Relaxed crystal structures

AlSi2As (R3m), relaxed in r2SCAN:
{"group": "R3m", "cell": {"a": 3.925, "c": 19.492}, "sites": [["Al", "3a", 0, 0, 0], ["Si", "3a", 0, 0, 0.1267], ["Si", "3a", 0, 0, 0.4986], ["As", "3a", 0, 0, 0.6209]]}

Ba3Al7Si16 (P-43n), relaxed in r2SCAN:
{"group": "P-43n", "cell": {"a": 10.581}, "sites": [["Ba", "6c", 0.25, 0.5, 0], ["Al", "6d", 0.25, 0, 0.5], ["Al", "8e", 0.1824, 0.1824, 0.1824], ["Si", "8e", 0.82, 0.82, 0.82], ["Si", "24i", 0.9942, 0.3051, 0.1127]]}

MgAl3Si5 (P-43m), relaxed in r2SCAN:
{"group": "P-43m", "cell": {"a": 5.748}, "sites": [["Mg", "1b", 0.5, 0.5, 0.5], ["Al", "3c", 0, 0.5, 0.5], ["Si", "1a", 0, 0, 0], ["Si", "4e", 0.2391, 0.2391, 0.2391]]}

LiAl3Si6 (Pmma), relaxed in r2SCAN:
{"group": "Pmma", "cell": {"a": 3.918, "b": 3.878, "c": 24.32}, "sites": [["Si", "2e", 0.25, 0, 0.0276], ["Si", "2f", 0.25, 0.5, 0.0833], ["Si", "2f", 0.25, 0.5, 0.8615], ["Si", "2e", 0.25, 0, 0.8058], ["Si", "2e", 0.25, 0, 0.2492], ["Si", "2f", 0.25, 0.5, 0.3053], ["Al", "2f", 0.25, 0.5, 0.6286], ["Li", "2e", 0.25, 0, 0.3733], ["Al", "2f", 0.25, 0.5, 0.459], ["Al", "2e", 0.25, 0, 0.5452]]}

MgAl3Si6 (Pmma), relaxed in r2SCAN:
{"group": "Pmma", "cell": {"a": 3.952, "b": 3.916, "c": 24.633}, "sites": [["Si", "2e", 0.25, 0, 0.027], ["Si", "2f", 0.25, 0.5, 0.0816], ["Si", "2f", 0.25, 0.5, 0.8643], ["Si", "2e", 0.25, 0, 0.8097], ["Si", "2e", 0.25, 0, 0.2443], ["Si", "2f", 0.25, 0.5, 0.3001], ["Al", "2f", 0.25, 0.5, 0.6319], ["Mg", "2e", 0.25, 0, 0.3742], ["Al", "2f", 0.25, 0.5, 0.4605], ["Al", "2e", 0.25, 0, 0.5438]]}

MgAl2Si6 (Pm), relaxed in r2SCAN:
{"group": "Pm", "cell": {"a": 6.987, "b": 3.97, "c": 6.609, "beta": 90.08}, "sites": [["Mg", "1a", 0, 0, 0], ["Si", "1a", 0.3347, 0, 0.1816], ["Si", "1a", 0.3322, 0, 0.8131], ["Si", "1b", 0.8129, 0.5, 0.1875], ["Si", "1b", 0.8271, 0.5, 0.8068], ["Al", "1b", 0.1617, 0.5, 0.3188], ["Si", "1b", 0.16, 0.5, 0.6964], ["Si", "1a", 0.6504, 0, 0.301], ["Al", "1a", 0.6585, 0, 0.6746]]}

LiAl3Si6 (Pmma), relaxed in PBEsol:
{"group": "Pmma", "cell": {"a": 3.913, "b": 3.869, "c": 24.299}, "sites": [["Si", "2e", 0.25, 0, 0.0275], ["Si", "2f", 0.25, 0.5, 0.0832], ["Si", "2f", 0.25, 0.5, 0.8619], ["Si", "2e", 0.25, 0, 0.8062], ["Si", "2e", 0.25, 0, 0.2486], ["Si", "2f", 0.25, 0.5, 0.3046], ["Al", "2f", 0.25, 0.5, 0.6295], ["Li", "2e", 0.25, 0, 0.3727], ["Al", "2f", 0.25, 0.5, 0.4585], ["Al", "2e", 0.25, 0, 0.5458]]}

LiAl3Si6 (Cmmm), relaxed in r2SCAN:
{"group": "Cmmm", "cell": {"a": 3.923, "b": 46.629, "c": 3.854}, "sites": [["Si", "4i", 0, 0.2357, 0], ["Si", "4j", 0, 0.2065, 0.5], ["Si", "4j", 0, 0.3222, 0.5], ["Si", "4i", 0, 0.3513, 0], ["Si", "4i", 0, 0.1196, 0], ["Si", "4j", 0, 0.0854, 0.5], ["Li", "4i", 0, 0.4143, 0], ["Al", "4j", 0, 0.4544, 0.5], ["Al", "4i", 0, 0.042, 0], ["Al", "2d", 0, 0, 0.5], ["Al", "2b", 0.5, 0, 0]]}

LiAl3Si6 (Pmma), relaxed in r2SCAN:
{"group": "Pmma", "cell": {"a": 3.929, "b": 3.953, "c": 47.468}, "sites": [["Si", "2e", 0.25, 0, 0.0141], ["Si", "2f", 0.25, 0.5, 0.0422], ["Si", "2f", 0.25, 0.5, 0.9296], ["Si", "2e", 0.25, 0, 0.9015], ["Si", "2e", 0.25, 0, 0.1267], ["Si", "2f", 0.25, 0.5, 0.1548], ["Si", "2f", 0.25, 0.5, 0.8169], ["Si", "2e", 0.25, 0, 0.7889], ["Si", "2e", 0.25, 0, 0.2394], ["Si", "2f", 0.25, 0.5, 0.2673], ["Si", "2f", 0.25, 0.5, 0.7044], ["Al", "2e", 0.25, 0, 0.6722], ["Li", "2f", 0.25, 0.5, 0.3286], ["Si", "2e", 0.25, 0, 0.3605], ["Al", "2f", 0.25, 0.5, 0.3936], ["Li", "2e", 0.25, 0, 0.6066], ["Al", "2e", 0.25, 0, 0.4374], ["Al", "2f", 0.25, 0.5, 0.565], ["Al", "2f", 0.25, 0.5, 0.4792], ["Al", "2e", 0.25, 0, 0.5217]]}
